Relaxed structures from a DFT study of these cases:
- tricarbonyl(cycloheptatriene)molybdenum adsorbed on a full inhibitor layer of acetylacetone (enol) (bound by Hacac + NH2* → C5H7O2* + NH3; 3.4 per nm²) on amorphous Si3N4 with 4.3 NH2 and 4.3 NH per nm²
- the reaction [C5H7O2]* + Mo(cht)(CO)3 → [C5H7O2]Mo(cht)(CO)2* + CO (Mo(cht)(CO)3 = tricarbonyl(cycloheptatriene)molybdenum) at a full inhibitor layer of acetylacetone (enol) (bound by Hacac + NH2* → C5H7O2* + NH3; 3.4 per nm²) on amorphous Si3N4 with 4.3 NH2 and 4.3 NH per nm²
- the reaction Mo(cht)(CO)3 → Mo(cht)(CO)2* + CO (Mo(cht)(CO)3 = tricarbonyl(cycloheptatriene)molybdenum) at a full inhibitor layer of acetylacetone (enol) (bound by Hacac + NH2* → C5H7O2* + NH3; 3.4 per nm²) on amorphous Si3N4 with 4.3 NH2 and 4.3 NH per nm²
- tricarbonyl(cycloheptatriene)molybdenum adsorbed on a full inhibitor layer of acetylacetone (enol) (bound by Hacac + NH2* → C5H7O2* + NH3; 3.4 per nm²), less one molecule per cell, on amorphous Si3N4 with 4.3 NH2 and 4.3 NH per nm²
- the reaction [C5H7O2]* + Mo(cht)(CO)3 → [C5H7O2]Mo(cht)(CO)2* + CO (Mo(cht)(CO)3 = tricarbonyl(cycloheptatriene)molybdenum) at a full inhibitor layer of acetylacetone (enol) (bound by Hacac + NH2* → C5H7O2* + NH3; 3.4 per nm²), less one molecule per cell, on amorphous Si3N4 with 4.3 NH2 and 4.3 NH per nm²
- the reaction Mo(cht)(CO)3 → Mo(cht)(CO)2* + CO (Mo(cht)(CO)3 = tricarbonyl(cycloheptatriene)molybdenum) at a full inhibitor layer of acetylacetone (enol) (bound by Hacac + NH2* → C5H7O2* + NH3; 3.4 per nm²), less one molecule per cell, on amorphous Si3N4 with 4.3 NH2 and 4.3 NH per nm²

They can include metastable forms and reference structures, such as a clean host or a free molecule. Learned potentials proposed many of the starting structures, and made any amorphous part.

A slab (C24H51MoN43O8Si31), relaxed in r2SCAN+rVV10 with the first 39 atoms held:
158
Lattice="10.7284 0 0 0.5929 10.8538 0 0 0 30" pbc="T T F"
H 2.188 4.547 6
H 5.754 2.33 6.18
H 10.494 4.261 6.169
H 3.997 7.335 6.398
H 6.981 8.052 6.418
H 3.483 2.948 6.589
H 6.258 10.457 6.727
H 5.228 4.859 6.786
Si 1.007 4.577 6.898
H 1.956 8.568 7.009
H 10.335 1.802 7.178
N 3.734 6.919 7.282
Si 5.192 1.868 7.478
N 3.711 2.662 7.536
N 8.811 6.255 7.483
H 2.967 10.382 7.474
N 5.474 0.144 7.553
H 8.732 0.884 7.606
H 11.187 8.916 7.608
N 0.959 6.191 7.706
Si 7.428 7.49 7.714
N 8.138 0.096 7.828
Si 4.791 5.75 7.882
Si 2.231 7.385 7.867
N 10.335 8.554 8.019
N 1.193 3.546 8.275
Si 10.277 6.88 8.401
N 3.258 10.443 8.433
Si 10.619 2.415 8.501
N 6.178 6.616 8.522
Si 6.697 0.455 8.707
N 6.376 2.136 8.839
Si 2.889 3.427 8.774
Si 9.291 9.658 8.783
Si 8.696 4.95 8.914
N 7.897 8.588 8.904
N 9.094 3.269 8.985
N 3.942 4.813 9.137
N 2.371 7.853 9.543
N 0.545 1.136 9.549
Si 2.264 0.795 9.614
Si 3.488 9.261 9.632
Si 7.499 3.025 9.842
N 9.786 5.974 9.791
N 7.273 4.739 9.891
N 3.067 2.268 10.006
N 4.983 8.628 10.007
Si 6.641 8.923 10.036
Si 6.426 6.197 10.216
N 7.106 10.533 10.338
N 9.649 10.533 10.302
Si 3.938 5.088 10.828
N 3.427 10.562 10.806
Si 10.531 0.264 10.881
Si 1.97 7.074 11.105
N 7.034 7.592 11.098
N 2.319 5.345 11.314
N 5.017 6.285 11.25
N 7.797 2.451 11.455
Si 10.026 5.762 11.451
Si 8.434 10.352 11.502
Si 3.668 2.443 11.624
N 4.646 3.785 11.601
Si 4.723 7.949 11.628
N 0.972 9.684 11.602
N 0.388 7.054 11.748
N 10.518 4.123 11.799
N 3.046 7.997 12.14
N 4.743 1.262 12.237
N 10.496 1.361 12.245
Si 9.433 2.774 12.283
Si 1.431 4.237 12.334
N 8.976 8.863 12.32
Si 4.381 10.705 12.26
Si 10.646 8.576 12.416
H 5.142 3.973 12.471
N 8.705 6.025 12.524
Si 7.944 7.526 12.515
Si 6.466 1.752 12.554
N 2.219 2.707 12.597
N 5.262 9.281 12.601
Si 2.141 9.36 12.84
N 7.403 0.374 12.898
Si 1.268 1.373 13.188
N 2.934 10.835 13.309
H 8.77 5.49 13.382
H 5.775 9.285 13.479
H 3.676 6.18 13.748
H 7.783 10.648 13.705
N 6.213 2.87 13.821
N 9.063 3.181 13.908
O 1.243 4.886 13.874
O 7.119 7.779 13.93
N 0.867 8.792 13.869
H 7.063 3.309 14.162
H 6.338 5.31 14.242
H 3.864 4.517 14.3
H 9.713 3.808 14.376
H 8.881 2.389 14.508
H 5.627 2.562 14.587
C 3.468 5.497 14.577
H 0.991 8.057 14.554
O 0.685 1.641 14.731
C 2.001 5.445 14.805
H 3.106 2.756 15.136
C 6.68 7.231 15.06
O 6.398 10.196 15.143
C 6.731 5.757 15.156
H 7.772 5.437 15.276
O 9.878 5.564 15.472
H 3.984 5.856 15.464
H 9.49 0.642 15.623
H 3.192 1.079 15.619
C 1.278 1.953 15.881
C 2.76 2.048 15.892
C 1.433 5.995 15.916
H 6.171 5.392 16.012
C 6.226 8.015 16.077
C 6.191 9.458 16.113
H 8.054 1.563 16.198
C 10.74 6.095 16.174
C 8.999 1.091 16.483
H 2.107 6.45 16.632
H 3.136 2.353 16.863
O 5.528 2.978 16.924
C 0.542 2.205 17.003
H 5.944 7.492 16.981
H 8.723 0.297 17.185
C 9.863 2.062 17.229
H 10.682 7.973 17.198
C 10.341 6.945 17.356
H 5.611 0.246 17.489
H 9.262 6.927 17.486
C 5.85 10.071 17.45
H 4.761 10.075 17.571
H 1.087 2.628 17.839
C 6.351 2.929 17.754
O 9.37 2.712 18.183
H 10.828 6.583 18.266
H 6.265 9.486 18.272
O 7.283 5.991 18.635
C 7.423 4.855 18.872
Mo 7.561 2.977 19.271
H 8.338 10.53 19.552
H 4.734 2.402 19.947
H 5.458 0.156 20.04
C 7.544 0.556 20.152
H 9.607 0.887 20.342
C 5.733 2.253 20.345
C 6.129 0.807 20.599
C 8.626 1.256 20.628
C 6.247 3.323 21.107
H 5.655 4.223 21.224
C 8.657 2.504 21.329
H 9.635 2.85 21.638
C 7.59 3.402 21.555
H 6.009 0.552 21.661
H 7.871 4.337 22.029
